Relaxed structures: Im-3m K(100) on P4/nmm CuMnAs(001)

1 cell of K(100) on 2 of CuMnAs(001), with [010] along [110]; the film is strained by +0.7% and +0.7% in the plane and −0.2% along its normal. The learned potential PET-MAD placed the film on the substrate, for up to three pairs of terminations. DFT then relaxed up to 6 Å on each side of the interface, with the rest of the substrate held and the rest of the film rigid, and the same atoms of each slab alone.

The interface (As8Cu8K5Mn8), relaxed in r2SCAN+rVV10:
29
Lattice="3.7767 3.7767 0 -3.7767 3.7767 0 0 0 38.4" pbc="T T F"
As 0 0 7.132
As 0 3.777 7.132
Mn -1.888 1.888 7.607
Mn 1.888 1.888 7.607
Mn 0 0 9.616
Mn 0 3.777 9.616
As -1.888 1.888 10.091
As 1.888 1.888 10.091
Cu 0 1.888 11.746
Cu -1.888 3.777 11.746
Cu 1.888 3.777 11.746
Cu 0 5.665 11.746
As 0 0 13.425
As 0 3.777 13.425
Mn -1.888 1.888 13.867
Mn 1.888 1.888 13.886
Mn 0 3.775 15.933
Mn 0 7.552 15.933
As 1.888 5.663 16.347
As -1.888 5.664 16.392
Cu -0.02 1.887 17.948
Cu -1.888 3.755 17.948
Cu 0.02 5.663 17.95
Cu 1.889 3.795 17.95
K -1.895 5.655 20.643
K 1.872 5.637 23.31
K -1.897 5.621 26.013
K 1.881 5.616 28.656
K -1.896 5.62 31.301

The strained slab of Im-3m K(100) alone (K5), relaxed in r2SCAN+rVV10:
5
Lattice="3.7767 3.7767 0 -3.7767 3.7767 0 0 0 24" pbc="T T F"
K -1.875 5.632 6.715
K 1.896 5.623 9.403
K -1.898 5.614 11.996
K 1.879 5.608 14.64
K -1.897 5.612 17.285

The interface (As8Cu8K5Mn8), relaxed in r2SCAN+rVV10:
29
Lattice="3.7767 3.7767 0 -3.7767 3.7767 0 0 0 38.4" pbc="T T F"
Cu 0 1.888 7.167
Cu -1.888 3.777 7.167
Cu 1.888 3.777 7.167
Cu 0 5.665 7.167
As 0 0 8.822
As 0 3.777 8.822
Mn -1.888 1.888 9.296
Mn 1.888 1.888 9.296
Mn 0 0 11.306
Mn 0 3.777 11.306
As -1.888 1.888 11.78
As 1.888 1.888 11.78
Cu 0 1.876 13.439
Cu -1.898 3.776 13.44
Cu 1.899 3.776 13.44
Cu 0 5.673 13.44
As 0 3.774 15.041
As 0 7.55 15.096
Mn -1.89 5.66 15.628
Mn 1.89 5.66 15.628
Mn 0 3.799 17.535
Mn 0.001 7.547 17.666
As -1.877 5.651 18.128
As 1.878 5.651 18.128
K 0 2.936 20.619
K -0.025 6.646 23.319
K -0.035 2.851 25.961
K -0.034 6.622 28.605
K -0.034 2.849 31.25
